Relaxed point defects in ZnGa2O4 (Fd-3m)

Each is one defect in a periodic cell, named by the atoms that it adds and removes. Nearby atoms may have rearranged, and its site needn't be the most stable one. Unless it was free, the lattice is the bulk crystal's, which may come from another functional.

One Zn vacancy (Ga24O48Zn11, net moment 2 μB), relaxed in r2SCAN:
83
Lattice="-8.3283 4.1641 -4.1641 4.1641 8.3283 4.1641 0 -12.4924 -12.4924" pbc="T T T"
O -6.095 -6.09 -14.423
O -1.994 -8.412 -12.589
O -4.25 -6.149 -12.577
O -6.15 -4.253 -12.576
Ga -4.164 -4.168 -12.491
O -4.069 -2.19 -12.397
Zn -7.292 -3.119 -11.455
Zn -3.122 -7.287 -11.443
O 0.098 -8.218 -10.504
O -4.068 -4.069 -10.505
O -2.178 -2.189 -10.505
Ga 0.007 -6.241 -10.408
Ga -2.081 -4.165 -10.409
Ga -4.16 -2.085 -10.417
O -1.984 -6.148 -10.314
O -0.097 -4.261 -10.314
O -6.162 -1.999 -10.312
O -4.318 -0.156 -10.255
Zn -1.058 -1.025 -9.385
O -0.096 -6.148 -8.425
O -1.986 -4.262 -8.425
O -4.262 -1.999 -8.412
O -6.162 -0.099 -8.411
Ga -2.078 -6.251 -8.332
Ga -0.005 -4.161 -8.325
Ga -6.246 -2.083 -8.328
Ga 2.073 -2.086 -8.325
Ga -4.16 0.007 -8.325
Ga -2.089 2.075 -8.324
O 1.973 -4.067 -8.232
O 0.088 -2.174 -8.237
O -2.178 0.095 -8.221
O -4.069 1.986 -8.22
Zn -3.115 -3.124 -7.287
Zn -7.292 1.044 -7.291
Ga 2.075 -4.16 -6.251
O 0.088 -4.072 -6.338
O 1.973 -2.178 -6.343
O -4.068 0.094 -6.341
O -2.178 1.985 -6.34
Ga -0.005 -2.085 -6.25
Ga -2.081 -0.001 -6.245
Ga -4.164 2.081 -6.243
O -6.15 2.166 -6.158
O -4.25 4.066 -6.159
O -1.986 -1.985 -6.148
O -0.097 -0.096 -6.149
Zn 3.141 -1.06 -5.225
Zn -1.041 3.122 -5.204
O -0.096 -1.985 -4.263
O -1.984 -0.097 -4.262
O -4.25 2.167 -4.261
O -6.095 4.012 -4.32
Ga -2.078 -2.079 -4.16
Ga 0.007 -0.003 -4.17
Ga -4.161 4.169 -4.157
O 1.993 0.09 -4.076
O 0.099 1.984 -4.072
O -2.177 4.259 -4.067
O -4.058 6.149 -4.067
Zn -3.122 1.032 -3.123
O 0.098 0.093 -2.192
O 1.989 1.985 -2.192
O -4.058 4.259 -2.177
O -2.177 6.149 -2.177
Ga 2.078 0.004 -2.092
Ga 0.007 2.073 -2.089
Ga -2.08 4.162 -2.08
Ga -4.161 6.239 -2.087
O -1.994 2.179 -1.999
O -0.095 4.079 -1.997
O -4.25 8.241 -1.984
Zn 3.106 3.106 -1.024
Zn -1.041 7.286 -1.04
O -0.152 2.239 -0.157
Ga 0.007 4.171 0.009
Ga -2.089 10.406 0.007
O 1.989 4.274 0.097
O 0.099 6.154 0.098
O -2.178 8.422 0.097
O 1.993 6.159 1.992
Ga 2.078 4.174 2.078
Zn 3.141 7.307 3.142
